Relaxed crystal structures

MnZrI6 (P-31c), relaxed in r2SCAN+U+rVV10:
{"group": "P-31c", "cell": {"a": 7.177, "c": 13.533}, "sites": [["Mn", "2a", 0, 0, 0.25], ["Zr", "2c", "1/3", "2/3", 0.25], ["I", "12i", 0.0131, 0.3375, 0.1267]]}

Mn4NI5 (P31m), relaxed in r2SCAN+U+rVV10:
{"group": "P31m", "cell": {"a": 7.239, "c": 6.717}, "sites": [["N", "1a", 0, 0, 0], ["Mn", "1a", 0, 0, 0.3004], ["Mn", "3c", 0.2549, 0, 0.8904], ["I", "2b", "1/3", "2/3", 0.0153], ["I", "3c", 0.336, 0, 0.4959]]}

Be2MnI6 (Ibam), relaxed in r2SCAN+U:
{"group": "Ibam", "cell": {"a": 35.769, "b": 6.369, "c": 6.266}, "sites": [["Mn", "4a", 0, 0, 0.25], ["Be", "8f", 0.3304, 0, 0.25], ["I", "8j", 0.0442, 0.2428, 0], ["I", "8j", 0.367, 0.2082, 0], ["I", "8j", 0.2937, 0.7926, 0]]}

Be2MnI6 (C2/m), relaxed in r2SCAN+U+rVV10:
{"group": "C2/m", "cell": {"a": 13.476, "b": 4.026, "c": 11.61, "beta": 113.85}, "sites": [["Mn", "2a", 0, 0, 0], ["Be", "4i", 0.832, 0, 0.2812], ["I", "4i", 0.6686, 0, 0.08], ["I", "4i", -0.0058, 0, 0.2464], ["I", "4i", 0.326, 0, 0.4003]]}

BeI2 (P42/nmc), relaxed in r2SCAN+U+rVV10:
{"group": "P4_2/nmc", "origin": 1, "cell": {"a": 3.911, "c": 12.247}, "sites": [["Be", "2a", 0, 0, 0], ["I", "4d", 0, 0.5, 0.1189]]}

Be2MnI6 (Ibam), relaxed in r2SCAN+U+rVV10:
{"group": "Ibam", "cell": {"a": 11.502, "b": 6.004, "c": 18.996}, "sites": [["Mn", "4a", 0, 0, 0.25], ["Be", "8h", 0, 0, 0.0797], ["I", "8j", 0.1167, 0.2224, 0], ["I", "16k", 0.123, 0.7652, 0.1537]]}
